Relaxed structures: P-3m1 NiTe2(0001) on Cmcm BaZnOS(001)

4 cells of NiTe2(0001) on 2 of BaZnOS(001), with [11-20] along [100]; the film is strained by +2.1% and −3.7% in the plane and +1.4% along its normal. The learned potential PET-MAD placed the film on the substrate, for up to three pairs of terminations. DFT then relaxed up to 6 Å on each side of the interface, with the rest of the substrate held and the rest of the film rigid, and the same atoms of each slab alone.

The interface (12 Ba, 12 Ni, 12 O, 12 S, 24 Te and 12 Zn atoms), relaxed in r2SCAN+rVV10:
84
Lattice="3.932 0 0 0 12.8377 0 0 0 48" pbc="T T F"
S 1.962 10.242 6.626
Ba 3.93 7.707 7.216
Zn 3.927 11.32 7.197
O 1.961 6.512 8.349
O 3.93 12.434 8.674
Zn 0 1.182 9.812
S 1.967 2.44 9.843
Ba 0.005 4.923 9.97
Zn 1.964 7.624 9.974
S 3.929 8.87 10.008
Ba 1.965 11.466 10.036
O 1.961 6.348 11.451
O 0 0.075 11.552
Ba 1.966 1.371 13.014
S 0 3.935 13.014
Zn 1.966 5.155 13.014
Ba 0 7.79 13.014
S 1.966 10.354 13.014
Zn 0 11.574 13.014
O 0 0 14.537
O 1.966 6.419 14.537
Zn 0 1.264 16.061
S 1.966 2.483 16.061
Ba 0 5.047 16.061
Zn 1.966 7.683 16.061
S 0 8.902 16.061
Ba 1.966 11.466 16.061
O 0 0 17.585
O 1.966 6.419 17.585
Ba 1.966 1.371 19.108
S 0 3.935 19.108
Zn 1.966 5.155 19.108
Ba 0 7.79 19.108
S 1.966 10.354 19.108
Zn 0 11.574 19.108
O 1.965 6.489 20.567
O 3.931 12.789 20.645
Zn 3.93 1.203 22.148
Ba 3.929 5.041 22.054
Ba 1.963 11.34 22.132
S 1.964 2.451 22.171
Zn 1.964 7.604 22.297
S 3.93 8.84 22.313
O 1.963 6.008 23.426
O 3.928 12.828 23.696
Ba 1.962 1.063 24.945
Zn 1.962 4.872 24.859
S 3.928 3.808 25.456
Te 3.913 6.414 27.92
Te 1.947 9.611 27.939
Te 3.915 12.833 28.02
Te 1.948 3.082 28.118
Ni 1.947 5.361 29.251
Ni 3.913 8.575 29.274
Ni 1.949 11.761 29.325
Ni 3.915 2.121 29.444
Te 1.947 7.532 30.549
Te 3.913 4.351 30.607
Te 3.914 10.718 30.639
Te 1.949 1.082 30.745
Te 3.915 0.167 33.316
Te 1.95 3.377 33.316
Te 3.915 6.586 33.316
Te 1.95 9.795 33.316
Ni 3.915 2.337 34.638
Ni 1.949 5.546 34.638
Ni 3.915 8.755 34.638
Ni 1.949 11.965 34.638
Te 1.951 1.295 35.957
Te 3.917 4.505 35.957
Te 1.951 7.714 35.957
Te 3.917 10.923 35.957
Te 3.904 0.317 38.707
Te 1.938 3.527 38.707
Te 3.904 6.736 38.707
Te 1.938 9.946 38.707
Ni 3.906 2.5 40.009
Ni 1.94 5.71 40.009
Ni 3.906 8.919 40.009
Ni 1.94 12.129 40.009
Te 1.941 1.472 41.355
Te 3.907 4.681 41.355
Te 1.941 7.891 41.355
Te 3.907 11.1 41.355

The slab of Cmcm BaZnOS(001) alone (12 Ba, 12 O, 12 S and 12 Zn atoms), relaxed in r2SCAN+rVV10:
48
Lattice="3.932 0 0 0 12.8377 0 0 0 32" pbc="T T F"
S 1.962 10.242 6.567
Zn 3.927 11.32 7.138
Ba 3.93 7.707 7.158
O 1.961 6.512 8.29
O 3.93 12.434 8.615
Zn 0 1.182 9.753
S 1.967 2.44 9.784
Ba 0.005 4.923 9.911
Zn 1.964 7.624 9.915
S 3.929 8.87 9.949
Ba 1.965 11.466 9.977
O 1.961 6.348 11.393
O 0 0.075 11.493
Ba 1.966 1.371 12.955
S 0 3.935 12.955
Zn 1.966 5.155 12.955
Ba 0 7.79 12.955
S 1.966 10.354 12.955
Zn 0 11.574 12.955
O 0 0 14.479
O 1.966 6.419 14.479
Zn 0 1.264 16.002
S 1.966 2.483 16.002
Ba 0 5.047 16.002
Zn 1.966 7.683 16.002
S 0 8.902 16.002
Ba 1.966 11.466 16.002
O 0 0 17.526
O 1.966 6.419 17.526
Ba 1.966 1.371 19.049
S 0 3.935 19.049
Zn 1.966 5.155 19.049
Ba 0 7.79 19.049
S 1.966 10.354 19.049
Zn 0 11.574 19.049
O 1.966 6.496 20.509
O 3.931 12.764 20.616
Ba 0 5.048 22.019
Zn 0 1.21 22.086
S 1.966 2.456 22.061
Ba 1.967 11.35 22.08
Zn 1.966 7.6 22.246
S 0 8.853 22.251
O 1.966 6.008 23.382
O 0.001 0.087 23.706
Ba 1.967 1.27 24.85
Zn 1.966 4.865 24.828
S 0 3.818 25.442

The strained slab of P-3m1 NiTe2(0001) alone (12 Ni and 24 Te atoms), relaxed in r2SCAN+rVV10:
36
Lattice="3.932 0 0 0 12.8377 0 0 0 26.88" pbc="T T F"
Te 1.941 3.142 6.761
Te 3.908 6.351 6.761
Te 1.942 9.56 6.761
Te 3.908 12.77 6.761
Ni 3.907 2.114 8.095
Ni 1.941 5.323 8.094
Ni 3.908 8.533 8.095
Ni 1.942 11.742 8.095
Te 1.941 1.084 9.402
Te 3.907 4.294 9.402
Te 1.941 7.503 9.403
Te 3.907 10.713 9.402
Te 3.912 0.131 12.119
Te 1.946 3.34 12.119
Te 3.912 6.549 12.119
Te 1.946 9.759 12.119
Ni 3.912 2.3 13.441
Ni 1.946 5.509 13.441
Ni 3.912 8.719 13.441
Ni 1.946 11.928 13.441
Te 1.947 1.259 14.76
Te 3.913 4.468 14.76
Te 1.947 7.678 14.76
Te 3.913 10.887 14.76
Te 3.9 0.281 17.51
Te 1.934 3.49 17.51
Te 3.9 6.7 17.51
Te 1.934 9.909 17.51
Ni 3.902 2.464 18.812
Ni 1.936 5.673 18.812
Ni 3.902 8.883 18.812
Ni 1.936 12.092 18.812
Te 1.937 1.435 20.158
Te 3.903 4.645 20.158
Te 1.937 7.854 20.158
Te 3.903 11.063 20.158
